Relaxed structures: Fm-3m GdSb(100) on Fddd BaAu2P4(001)

6 cells of GdSb(100) on 4 of BaAu2P4(001), with [011] along [010]; the film is strained by +1.0% and −1.3% in the plane and +0.3% along its normal. The learned potential PET-MAD placed the film on the substrate, for up to three pairs of terminations. DFT then relaxed up to 6 Å on each side of the interface, with the rest of the substrate held and the rest of the film rigid, and the same atoms of each slab alone.

The interface (40 Au, 20 Ba, 24 Gd, 80 P and 24 Sb atoms), relaxed in r2SCAN+rVV10:
188
Lattice="7.1747 5.2573 0 -7.7047 10.5146 0 0 0 51.2" pbc="T T F"
Au -3.839 5.246 6.898
Au 1.675 5.246 6.898
Au -7.691 10.503 6.898
Au -2.178 10.503 6.898
P -0.127 2.303 7.103
P 1.831 2.926 7.08
P -3.98 7.561 7.103
P 1.534 7.561 7.103
P -2.022 8.183 7.08
P 3.492 8.183 7.08
P -2.319 12.818 7.103
P -0.36 13.44 7.08
Ba -1.083 5.254 8.692
Ba 4.431 5.254 8.692
Ba -4.935 10.511 8.692
Ba 0.578 10.511 8.692
P 0.238 1.708 10.445
P 1.428 3.551 10.446
P -3.614 6.966 10.445
P 1.899 6.966 10.445
P -2.424 8.809 10.446
P 3.09 8.809 10.446
P -1.953 12.223 10.445
P -0.763 14.066 10.446
Au -1.923 2.629 10.595
Au -5.775 7.886 10.595
Au -0.262 7.886 10.595
Au -4.114 13.144 10.595
Au -1.096 5.257 12.302
Au 4.418 5.257 12.302
Au -4.948 10.515 12.302
Au 0.566 10.515 12.302
P 0.591 0.924 12.482
P 1.07 4.333 12.482
P -3.261 6.181 12.482
P 2.252 6.182 12.482
P -2.782 9.591 12.482
P 2.731 9.591 12.482
P -1.6 11.439 12.482
P -1.121 14.848 12.482
Ba -1.926 2.629 14.194
Ba 3.587 2.629 14.194
Ba -5.779 7.886 14.194
Ba -0.265 7.886 14.194
P 0.602 4.972 15.905
P 6.115 4.972 15.905
P -2.793 5.542 15.905
P 2.72 5.542 15.905
P -3.251 10.23 15.905
P 2.263 10.23 15.905
P -6.646 10.8 15.905
P -1.132 10.8 15.905
Au 0.831 2.629 16.085
Au -3.022 7.886 16.085
Au 2.492 7.886 16.085
Au -1.361 13.143 16.085
Au -1.926 2.629 17.767
Au 3.587 2.629 17.767
Au -5.779 7.886 17.767
Au -0.265 7.886 17.767
P -2.155 4.972 17.948
P 3.359 4.972 17.948
P -0.036 5.542 17.948
P 5.477 5.542 17.948
P -6.007 10.23 17.948
P -0.494 10.23 17.948
P -3.889 10.8 17.948
P 1.625 10.8 17.948
Ba 0.831 2.629 19.659
Ba -3.022 7.886 19.659
Ba 2.492 7.886 19.659
Ba -1.361 13.143 19.659
P -1.687 4.333 21.37
P 3.827 4.333 21.37
P -0.505 6.181 21.37
P 5.009 6.182 21.37
P -5.539 9.591 21.37
P -0.025 9.591 21.37
P -4.357 11.439 21.37
P 1.157 11.439 21.37
Au 0 0 21.551
Au -3.852 5.257 21.551
Au 1.661 5.257 21.551
Au -2.191 10.515 21.551
Au 0.831 2.629 23.233
Au -3.022 7.886 23.233
Au 2.492 7.886 23.233
Au -1.361 13.143 23.233
P -1.335 3.553 23.413
P 4.178 3.553 23.413
P -0.856 6.962 23.413
P 4.657 6.962 23.413
P -5.188 8.81 23.413
P 0.326 8.81 23.413
P -4.708 12.219 23.413
P 0.805 12.219 23.413
Ba 0 0 25.125
Ba -3.852 5.257 25.125
Ba 1.661 5.257 25.125
Ba -2.191 10.515 25.125
P 2.528 2.344 26.836
P -0.867 2.914 26.836
P -1.324 7.601 26.836
P 4.189 7.601 26.836
P -4.719 8.171 26.836
P 0.794 8.171 26.836
P 0.337 12.858 26.836
P -3.058 13.428 26.836
Au -1.096 5.257 27.017
Au 4.418 5.257 27.017
Au -4.948 10.515 27.017
Au 0.566 10.515 27.017
Au 1.573 5.276 28.708
Au -2.125 10.484 28.712
Au 3.305 10.512 28.703
Au -0.538 15.762 28.7
P -0.26 2.337 28.878
P 1.851 2.932 28.876
P -4.081 7.601 28.889
P 1.398 7.624 28.889
P -1.946 8.136 28.909
P 3.532 8.164 28.891
P -2.384 12.827 28.875
P -0.27 13.414 28.885
Ba 4.347 5.146 30.534
Ba -4.91 10.535 30.514
Ba -1.194 5.096 30.707
Ba 0.627 10.448 30.732
P 0.204 1.426 32.125
P 1.846 6.688 32.136
P -0.8 14.333 32.064
P -3.714 6.991 32.249
Au -5.818 8.124 32.328
P -2.471 8.748 32.321
Au 5.217 7.616 32.447
Au -4.05 13.034 32.419
P 1.401 3.28 32.472
Au -0.307 7.684 32.498
P 2.97 8.544 32.456
P -1.734 12.365 32.516
Gd -7.428 10.366 34.577
Sb 1.923 9.166 34.809
Sb 4.443 5.495 34.902
Gd 1.45 5.996 34.893
Gd -4.616 6.957 34.918
Gd -1.287 9.38 34.921
Sb -4.323 10.018 34.859
Sb -0.685 12.424 34.925
Sb 0.94 2.95 35.008
Sb -1.596 6.268 34.967
Gd -2.21 3.309 35.14
Gd -3.7 12.993 35.217
Gd 4.504 5.52 38.041
Gd -1.649 6.411 38.042
Gd -4.26 9.87 38.02
Sb -7.313 10.337 38.012
Gd 0.909 2.878 38.098
Sb -2.173 3.32 38.147
Sb 1.423 5.96 38.091
Sb -4.758 6.816 38.059
Gd 1.919 8.995 38.055
Sb -1.153 9.457 38.054
Gd -0.648 12.54 38.069
Sb -3.723 12.952 38.19
Sb 0.902 2.879 41.144
Sb 4.49 5.508 41.144
Sb -1.666 6.384 41.144
Sb 1.921 9.013 41.144
Sb -4.234 9.889 41.144
Sb -0.647 12.518 41.144
Gd -2.175 3.316 41.223
Gd 1.412 5.944 41.223
Gd -4.743 6.821 41.223
Gd -1.156 9.449 41.223
Gd -7.312 10.325 41.223
Gd -3.724 12.954 41.223
Gd 0.898 2.877 44.13
Gd 4.485 5.506 44.13
Gd -1.671 6.382 44.13
Gd 1.917 9.011 44.13
Gd -4.239 9.887 44.13
Gd -0.652 12.516 44.13
Sb -2.178 3.316 44.378
Sb 1.41 5.945 44.378
Sb -4.746 6.821 44.378
Sb -1.158 9.45 44.378
Sb -7.314 10.326 44.378
Sb -3.727 12.954 44.378

The strained slab of Fm-3m GdSb(100) alone (24 Gd and 24 Sb atoms), relaxed in r2SCAN+rVV10:
48
Lattice="7.1747 5.2573 0 -7.7047 10.5146 0 0 0 23.04" pbc="T T F"
Sb 0.89 2.875 6.737
Sb 4.477 5.504 6.737
Sb -1.679 6.38 6.737
Sb 1.909 9.009 6.737
Sb -4.247 9.885 6.737
Sb -0.659 12.514 6.737
Gd -2.188 3.313 6.964
Gd 1.399 5.942 6.964
Gd -4.756 6.818 6.964
Gd -1.169 9.447 6.964
Gd -7.324 10.323 6.964
Gd -3.737 12.952 6.964
Gd 0.89 2.875 9.909
Gd 4.477 5.504 9.909
Gd -1.679 6.38 9.909
Gd 1.909 9.008 9.909
Gd -4.247 9.885 9.909
Gd -0.66 12.513 9.909
Sb -2.188 3.313 9.994
Sb 1.399 5.942 9.995
Sb -4.756 6.818 9.994
Sb -1.169 9.447 9.994
Sb -7.325 10.323 9.994
Sb -3.737 12.952 9.994
Sb 0.889 2.875 13.025
Sb 4.477 5.504 13.025
Sb -1.679 6.38 13.025
Sb 1.909 9.009 13.025
Sb -4.247 9.885 13.025
Sb -0.66 12.514 13.025
Gd -2.188 3.312 13.103
Gd 1.399 5.94 13.103
Gd -4.756 6.816 13.103
Gd -1.169 9.445 13.103
Gd -7.324 10.321 13.103
Gd -3.737 12.95 13.103
Gd 0.885 2.873 16.011
Gd 4.472 5.502 16.011
Gd -1.683 6.378 16.011
Gd 1.904 9.007 16.011
Gd -4.252 9.883 16.011
Gd -0.664 12.512 16.011
Sb -2.19 3.312 16.259
Sb 1.397 5.941 16.259
Sb -4.759 6.817 16.259
Sb -1.171 9.445 16.259
Sb -7.327 10.322 16.259
Sb -3.739 12.95 16.259
